Relaxed structures from a DFT study of tricarbonyl(2,3-dimethylbutadiene)ruthenium adsorbed on 4H-SiC(0001), with one OH on each top Si atom

They can include metastable forms and reference structures, such as a clean host or a free molecule. Learned potentials proposed many of the starting structures, and made any amorphous part.

A slab (C57H34O15RuSi48), relaxed in r2SCAN+rVV10 with the first 36 atoms held:
155
Lattice="10.6518 0 0 -5.3259 9.2248 0 0 0 32" pbc="T T F"
H 0 0 5
H 5.326 0 5
H 2.663 1.538 5
H 7.989 1.538 5
H 0 3.075 5
H 5.326 3.075 5
H -2.663 4.613 5
H 2.663 4.613 5
H 0 6.15 5
H 5.326 6.15 5
H -2.663 7.688 5
H 2.663 7.688 5
C 0 0 6.098
C 5.326 0 6.098
C 2.663 1.537 6.098
C 7.989 1.537 6.098
C 0 3.075 6.098
C 5.326 3.075 6.098
C -2.663 4.612 6.098
C 2.663 4.612 6.098
C 0 6.15 6.098
C 5.326 6.15 6.098
C -2.663 7.687 6.098
C 2.663 7.687 6.098
Si 3.551 0 6.729
Si 8.877 0 6.729
Si 0.888 1.537 6.729
Si 6.213 1.537 6.729
Si -1.775 3.075 6.729
Si 3.551 3.075 6.729
Si 0.888 4.612 6.729
Si 6.213 4.612 6.729
Si -1.775 6.15 6.729
Si 3.551 6.15 6.729
Si -4.438 7.687 6.729
Si 0.888 7.687 6.729
C 3.551 0.001 8.617
C 8.877 0.001 8.617
C 0.888 1.536 8.617
C 6.213 1.537 8.617
C -1.775 3.076 8.616
C 3.55 3.076 8.617
C 0.888 4.611 8.617
C 6.213 4.611 8.617
C -1.775 6.151 8.617
C 3.551 6.151 8.617
C -4.438 7.686 8.617
C 0.888 7.686 8.617
Si 2.663 1.539 9.247
Si 7.989 1.54 9.245
Si 0 3.074 9.246
Si 5.326 3.074 9.247
Si -2.663 4.614 9.245
Si 2.663 4.614 9.247
Si 0 6.149 9.246
Si 5.326 6.148 9.246
Si -2.663 7.689 9.246
Si 2.663 7.689 9.246
Si -5.326 9.223 9.246
Si 0 9.223 9.246
C 2.663 1.542 11.13
C 7.989 1.543 11.127
C 0 3.071 11.129
C 5.325 3.071 11.13
C -2.663 4.617 11.128
C 2.663 4.617 11.131
C 0 6.146 11.129
C 5.326 6.145 11.13
C -2.663 7.692 11.129
C 2.663 7.691 11.129
C 0 9.221 11.129
C 5.326 9.219 11.129
Si 1.775 0.006 11.765
Si 7.102 0.007 11.761
Si 4.438 1.532 11.765
Si 9.764 1.53 11.761
Si 1.776 3.081 11.766
Si 7.101 3.082 11.764
Si -0.888 4.607 11.764
Si 4.438 4.606 11.768
Si -3.55 6.156 11.763
Si 1.775 6.156 11.764
Si -0.888 7.682 11.764
Si 4.438 7.681 11.765
C 9.769 1.519 13.65
C 1.779 0.016 13.658
C 7.107 0.018 13.65
C 4.444 1.522 13.656
C 1.781 3.092 13.659
C 7.106 3.092 13.655
C -0.882 4.597 13.656
C 4.443 4.597 13.662
C -3.544 6.166 13.651
C 1.78 6.167 13.656
C -0.882 7.673 13.656
C 4.443 7.67 13.657
Si 2.676 1.555 14.265
Si 8.001 1.557 14.26
Si 0.01 3.053 14.257
Si 5.338 3.056 14.268
Si -2.651 4.633 14.264
Si 2.673 4.634 14.271
Si 0.011 6.133 14.264
Si 5.341 6.132 14.266
Si -2.651 7.705 14.266
Si 2.673 7.709 14.262
Si 0.014 9.207 14.264
Si 5.336 9.205 14.266
O 2.789 1.626 15.914
O 8.11 1.635 15.91
O 0.082 2.952 15.907
O 5.444 2.979 15.917
O -2.56 4.713 15.913
O 2.755 4.716 15.919
O 0.115 6.062 15.914
O 5.487 6.077 15.909
O -2.538 7.768 15.912
O 2.767 7.789 15.912
O -5.221 9.138 15.916
O 0.151 9.144 15.907
H 1.978 1.949 16.336
H 7.311 2.002 16.321
H -0.713 2.531 16.277
H 4.645 2.611 16.327
H 1.978 5.142 16.315
H 7.29 5.092 16.309
H -0.711 5.771 16.331
H -3.341 8.101 16.341
H 1.971 8.181 16.308
H 4.639 8.756 16.326
H 4.691 5.815 16.396
H -0.621 8.788 16.373
H 1.345 3.329 17.924
H -0.564 4.125 17.952
O 3.947 6.365 18.476
O -0.427 8.004 18.544
H 2.884 3.178 18.784
C 1.802 3.078 18.88
C -1.029 4.204 18.932
H -1.772 5.002 18.901
H 1.588 2.024 19.09
H -1.568 3.269 19.12
C 2.962 6.312 19.064
C 0.303 7.32 19.106
C 1.288 3.925 20.004
C -0.04 4.446 20.032
Ru 1.392 6.136 20.134
H 3.187 4.035 21.005
C 2.14 4.303 21.099
H -1.318 5.803 21.103
C -0.367 5.284 21.153
C 1.879 7.333 21.545
H 1.768 4.27 22.115
H -0.077 4.992 22.154
O 2.156 8.011 22.425

A slab (C57H34O15RuSi48), relaxed in r2SCAN+rVV10 with the first 36 atoms held:
155
Lattice="10.6518 0 0 -5.3259 9.2248 0 0 0 32" pbc="T T F"
H 0 0 5
H 5.326 0 5
H 2.663 1.538 5
H 7.989 1.538 5
H 0 3.075 5
H 5.326 3.075 5
H -2.663 4.613 5
H 2.663 4.613 5
H 0 6.15 5
H 5.326 6.15 5
H -2.663 7.688 5
H 2.663 7.688 5
C 0 0 6.098
C 5.326 0 6.098
C 2.663 1.537 6.098
C 7.989 1.537 6.098
C 0 3.075 6.098
C 5.326 3.075 6.098
C -2.663 4.612 6.098
C 2.663 4.612 6.098
C 0 6.15 6.098
C 5.326 6.15 6.098
C -2.663 7.687 6.098
C 2.663 7.687 6.098
Si 3.551 0 6.729
Si 8.877 0 6.729
Si 0.888 1.537 6.729
Si 6.213 1.537 6.729
Si -1.775 3.075 6.729
Si 3.551 3.075 6.729
Si 0.888 4.612 6.729
Si 6.213 4.612 6.729
Si -1.775 6.15 6.729
Si 3.551 6.15 6.729
Si -4.438 7.687 6.729
Si 0.888 7.687 6.729
C 3.551 0.001 8.617
C 8.877 0.001 8.617
C 0.888 1.536 8.617
C 6.214 1.536 8.617
C -1.775 3.076 8.617
C 3.551 3.076 8.617
C 0.888 4.611 8.617
C 6.213 4.611 8.617
C -1.775 6.151 8.617
C 3.551 6.151 8.617
C -4.438 7.686 8.617
C 0.888 7.686 8.617
Si 2.663 1.539 9.246
Si 7.989 1.539 9.246
Si 0 3.073 9.246
Si 5.326 3.073 9.246
Si -2.663 4.614 9.246
Si 2.663 4.614 9.246
Si 0 6.148 9.245
Si 5.326 6.148 9.246
Si -2.663 7.689 9.246
Si 2.663 7.689 9.246
Si -5.325 9.223 9.246
Si 0 9.223 9.246
C 2.663 1.542 11.13
C 7.989 1.542 11.129
C 0 3.07 11.129
C 5.326 3.07 11.13
C -2.663 4.616 11.129
C 2.663 4.617 11.129
C 0.001 6.144 11.128
C 5.326 6.145 11.13
C -2.664 7.691 11.129
C 2.663 7.691 11.129
C 0 9.22 11.13
C 5.327 9.22 11.129
Si 1.776 0.006 11.766
Si 7.102 0.006 11.764
Si 4.438 1.531 11.765
Si 9.764 1.53 11.764
Si 1.776 3.081 11.763
Si 7.101 3.081 11.765
Si -0.888 4.606 11.764
Si 4.439 4.606 11.764
Si -3.55 6.155 11.765
Si 1.775 6.156 11.765
Si -0.888 7.679 11.761
Si 4.438 7.681 11.764
C -0.883 7.667 13.65
C 1.781 0.017 13.659
C 7.107 0.017 13.655
C 4.443 1.52 13.659
C 9.77 1.519 13.657
C 1.781 3.092 13.653
C 7.106 3.091 13.657
C -0.884 4.595 13.654
C 4.445 4.595 13.654
C -3.545 6.166 13.658
C 1.78 6.166 13.658
C 4.443 7.672 13.653
Si 2.674 1.559 14.269
Si 8.001 1.557 14.266
Si 0.012 3.055 14.261
Si 5.338 3.055 14.265
Si -2.651 4.631 14.269
Si 2.677 4.631 14.263
Si 0.011 6.128 14.266
Si 5.337 6.132 14.264
Si -2.65 7.705 14.263
Si 2.676 7.706 14.265
Si -5.314 9.204 14.267
Si 0.011 9.2 14.256
O 2.769 1.647 15.918
O 8.094 1.634 15.916
O 0.13 2.986 15.907
O 5.45 2.977 15.916
O -2.527 4.69 15.915
O 2.806 4.697 15.909
O 0.101 6.055 15.915
O 5.435 6.07 15.908
O -2.534 7.778 15.913
O 2.782 7.787 15.914
O -5.213 9.127 15.916
O 0.092 9.089 15.906
H 1.976 2.033 16.324
H 7.311 2.047 16.314
H -0.667 2.641 16.339
H 4.631 2.672 16.34
H -0.689 5.659 16.316
H 4.639 5.709 16.327
H -3.334 8.126 16.335
H 1.977 8.139 16.324
H -0.677 8.621 16.272
H 4.643 8.748 16.322
H 1.993 4.97 16.361
H 7.336 5.011 16.378
H 3.966 0.513 17.933
H 6.077 0.88 17.948
O 1.852 3.647 18.538
O 6.374 4.827 18.498
H 7.39 1.668 18.844
C 3.631 0.181 18.914
H 2.545 0.275 18.946
C 6.57 0.952 18.915
H -1.454 8.342 19.016
C 2.839 3.5 19.105
C 5.592 4.222 19.081
H 1.691 9.199 19.132
C 4.26 0.958 20.032
C 5.638 1.327 20.026
Ru 4.407 3.167 20.143
H 2.411 1.283 21.079
C 3.483 1.432 21.144
C 6.083 2.133 21.13
H 7.085 2.54 21.053
C 4.082 4.42 21.553
H 5.787 1.884 22.142
H 3.876 1.368 22.151
O 3.901 5.129 22.433

A slab (C57H34O15RuSi48), relaxed in r2SCAN+rVV10 with the first 36 atoms held:
155
Lattice="10.6518 0 0 -5.3259 9.2248 0 0 0 32" pbc="T T F"
H 0 0 5
H 5.326 0 5
H 2.663 1.538 5
H 7.989 1.538 5
H 0 3.075 5
H 5.326 3.075 5
H -2.663 4.613 5
H 2.663 4.613 5
H 0 6.15 5
H 5.326 6.15 5
H -2.663 7.688 5
H 2.663 7.688 5
C 0 0 6.098
C 5.326 0 6.098
C 2.663 1.537 6.098
C 7.989 1.537 6.098
C 0 3.075 6.098
C 5.326 3.075 6.098
C -2.663 4.612 6.098
C 2.663 4.612 6.098
C 0 6.15 6.098
C 5.326 6.15 6.098
C -2.663 7.687 6.098
C 2.663 7.687 6.098
Si 3.551 0 6.729
Si 8.877 0 6.729
Si 0.888 1.537 6.729
Si 6.213 1.537 6.729
Si -1.775 3.075 6.729
Si 3.551 3.075 6.729
Si 0.888 4.612 6.729
Si 6.213 4.612 6.729
Si -1.775 6.15 6.729
Si 3.551 6.15 6.729
Si -4.438 7.687 6.729
Si 0.888 7.687 6.729
C 3.551 0.001 8.617
C 8.877 0.001 8.617
C 0.888 1.536 8.617
C 6.213 1.536 8.617
C -1.775 3.076 8.616
C 3.551 3.076 8.617
C 0.888 4.611 8.617
C 6.213 4.611 8.617
C -1.775 6.151 8.617
C 3.551 6.151 8.617
C -4.438 7.686 8.617
C 0.888 7.686 8.617
Si 2.664 1.538 9.246
Si 7.989 1.539 9.246
Si 0 3.073 9.245
Si 5.326 3.073 9.247
Si -2.663 4.614 9.246
Si 2.664 4.614 9.245
Si 0 6.148 9.246
Si 5.326 6.148 9.246
Si -2.663 7.689 9.246
Si 2.663 7.689 9.246
Si -5.326 9.223 9.246
Si 0 9.223 9.247
C 2.664 1.541 11.129
C 7.989 1.542 11.129
C -0.001 3.07 11.128
C 5.326 3.07 11.131
C -2.663 4.617 11.129
C 2.664 4.618 11.128
C 0 6.145 11.129
C 5.327 6.144 11.13
C -2.663 7.692 11.13
C 2.663 7.692 11.129
C 0 9.22 11.13
C 5.326 9.22 11.13
Si 1.775 0.006 11.764
Si 7.102 0.006 11.764
Si 4.439 1.53 11.765
Si 9.764 1.531 11.763
Si 1.775 3.082 11.759
Si 7.101 3.081 11.765
Si -0.888 4.606 11.764
Si 4.438 4.606 11.766
Si -3.55 6.156 11.764
Si 1.775 6.157 11.763
Si -0.887 7.68 11.765
Si 4.439 7.68 11.764
C 1.78 3.093 13.646
C 1.781 0.017 13.658
C 7.108 0.017 13.657
C 4.444 1.519 13.659
C 9.769 1.52 13.655
C 7.106 3.092 13.656
C -0.882 4.595 13.656
C 4.443 4.595 13.661
C -3.544 6.167 13.655
C 1.78 6.168 13.654
C -0.882 7.669 13.657
C 4.444 7.668 13.655
Si 2.672 1.561 14.26
Si 8.001 1.558 14.267
Si 0.014 3.054 14.257
Si 5.338 3.055 14.267
Si -2.651 4.632 14.267
Si 2.671 4.632 14.264
Si 0.012 6.129 14.267
Si 5.34 6.13 14.269
Si -2.651 7.706 14.265
Si 2.676 7.706 14.264
Si 0.013 9.203 14.265
Si 5.336 9.204 14.264
O 8.099 1.635 15.916
O 2.749 1.671 15.91
O 0.139 2.981 15.904
O 5.45 2.982 15.916
O -2.54 4.7 15.913
O 2.751 4.698 15.912
O 0.127 6.06 15.914
O 5.478 6.069 15.912
O -2.543 7.787 15.915
O 2.782 7.782 15.913
O -5.226 9.119 15.912
O 0.112 9.116 15.915
H 7.305 2.022 16.319
H 1.976 2.131 16.28
H -0.665 2.662 16.343
H 4.64 2.659 16.339
H 1.956 5.091 16.308
H 7.316 5.062 16.334
H -3.366 8.092 16.329
H 1.984 8.15 16.324
H -0.665 8.692 16.313
H 4.626 8.74 16.31
H -0.64 5.656 16.35
H 4.719 5.698 16.386
H 1.673 0.602 17.936
H 3.727 0.885 17.915
O 4.52 4.845 18.482
O -0.02 4.396 18.571
H 0.175 0.877 18.827
H 5.149 1.408 18.828
C 1.195 0.5 18.907
C 4.217 0.844 18.886
C 0.912 4.007 19.117
C 3.701 4.292 19.067
H -4.198 8.655 19.136
H -0.842 9.025 19.087
C 1.936 1.199 20.005
C 3.353 1.36 19.997
Ru 2.407 3.37 20.125
H 0.155 1.801 21.048
H 4.966 2.348 21.018
C 1.237 1.789 21.115
C 3.915 2.092 21.098
C 2.292 4.619 21.565
H 1.613 1.662 22.123
H 3.587 1.889 22.11
O 2.232 5.323 22.466

A slab (C57H34O15RuSi48), relaxed in r2SCAN+rVV10 with the first 36 atoms held:
155
Lattice="10.6518 0 0 -5.3259 9.2248 0 0 0 32" pbc="T T F"
H 0 0 5
H 5.326 0 5
H 2.663 1.538 5
H 7.989 1.538 5
H 0 3.075 5
H 5.326 3.075 5
H -2.663 4.613 5
H 2.663 4.613 5
H 0 6.15 5
H 5.326 6.15 5
H -2.663 7.688 5
H 2.663 7.688 5
C 0 0 6.098
C 5.326 0 6.098
C 2.663 1.537 6.098
C 7.989 1.537 6.098
C 0 3.075 6.098
C 5.326 3.075 6.098
C -2.663 4.612 6.098
C 2.663 4.612 6.098
C 0 6.15 6.098
C 5.326 6.15 6.098
C -2.663 7.687 6.098
C 2.663 7.687 6.098
Si 3.551 0 6.729
Si 8.877 0 6.729
Si 0.888 1.537 6.729
Si 6.213 1.537 6.729
Si -1.775 3.075 6.729
Si 3.551 3.075 6.729
Si 0.888 4.612 6.729
Si 6.213 4.612 6.729
Si -1.775 6.15 6.729
Si 3.551 6.15 6.729
Si -4.438 7.687 6.729
Si 0.888 7.687 6.729
C 3.551 0.001 8.617
C 8.877 0.001 8.617
C 0.888 1.536 8.617
C 6.214 1.536 8.617
C -1.775 3.076 8.617
C 3.551 3.076 8.617
C 0.888 4.611 8.617
C 6.214 4.611 8.617
C -1.775 6.151 8.617
C 3.551 6.151 8.617
C -4.438 7.686 8.617
C 0.888 7.686 8.617
Si 2.664 1.539 9.246
Si 7.989 1.539 9.246
Si 0 3.074 9.246
Si 5.327 3.073 9.246
Si -2.663 4.614 9.247
Si 2.663 4.614 9.245
Si 0 6.148 9.246
Si 5.327 6.148 9.246
Si -2.662 7.688 9.247
Si 2.663 7.689 9.245
Si -5.325 9.223 9.245
Si 0 9.223 9.247
C 2.664 1.541 11.129
C 7.99 1.542 11.129
C 0.001 3.071 11.13
C 5.327 3.069 11.129
C -2.662 4.616 11.131
C 2.664 4.616 11.127
C 0.001 6.145 11.13
C 5.327 6.145 11.13
C -2.662 7.691 11.131
C 2.663 7.692 11.127
C -5.324 9.221 11.128
C 0 9.22 11.13
Si 1.776 0.006 11.765
Si 7.102 0.006 11.763
Si 4.439 1.531 11.765
Si 9.766 1.531 11.763
Si 1.777 3.081 11.763
Si 7.102 3.08 11.766
Si -0.887 4.606 11.766
Si 4.439 4.605 11.762
Si -3.55 6.155 11.767
Si 1.777 6.156 11.762
Si -0.887 7.68 11.767
Si 4.438 7.682 11.761
C 1.783 0.016 13.656
C 7.108 0.016 13.654
C 4.445 1.52 13.657
C 9.772 1.521 13.654
C 1.783 3.092 13.655
C 7.108 3.089 13.658
C -0.881 4.596 13.66
C 4.444 4.594 13.651
C -3.544 6.165 13.662
C 1.783 6.166 13.652
C -0.881 7.668 13.66
C 4.444 7.673 13.65
Si 2.676 1.557 14.265
Si 8.005 1.554 14.265
Si 0.015 3.054 14.263
Si 5.339 3.055 14.267
Si -2.65 4.628 14.269
Si 2.677 4.632 14.262
Si 0.016 6.129 14.269
Si 5.335 6.132 14.255
Si -2.65 7.707 14.269
Si 2.676 7.706 14.263
Si -5.312 9.205 14.264
Si 0.014 9.204 14.264
O 2.775 1.635 15.916
O 8.133 1.609 15.909
O 0.132 2.978 15.91
O 5.436 2.985 15.916
O -2.539 4.69 15.917
O 2.78 4.714 15.913
O 0.148 6.06 15.913
O 5.394 6.057 15.906
O -2.555 7.791 15.918
O 2.785 7.777 15.912
O -5.206 9.123 15.913
O 0.129 9.136 15.911
H 1.976 2.014 16.318
H -0.673 2.645 16.337
H 4.642 2.606 16.325
H 7.302 4.996 16.349
H 1.975 5.077 16.319
H 4.555 5.73 16.274
H 1.986 8.136 16.33
H -3.35 8.184 16.314
H -0.666 8.784 16.339
H 4.637 8.777 16.322
H 7.314 1.847 16.369
H -0.607 5.659 16.37
H 5.105 4.734 18.032
H 6.392 6.476 18.011
O -0.623 4.624 18.491
O 6.72 1.444 18.573
H -2.804 7.111 18.793
C 4.65 4.685 19.019
C -3.849 6.837 18.951
H 4.148 3.721 19.11
C -1.53 4.296 19.114
H 3.882 5.463 19.08
C 7.095 2.348 19.173
H -4.388 7.754 19.215
C 5.654 4.86 20.121
C 6.676 5.854 20.075
Ru 7.628 3.856 20.214
H -2.171 6.495 21.049
H 5.005 3.129 21.22
C -3.031 5.844 21.16
C 5.682 3.975 21.252
C 8.553 2.946 21.622
H 5.852 4.366 22.247
H 7.277 5.741 22.181
O 9.081 2.431 22.497
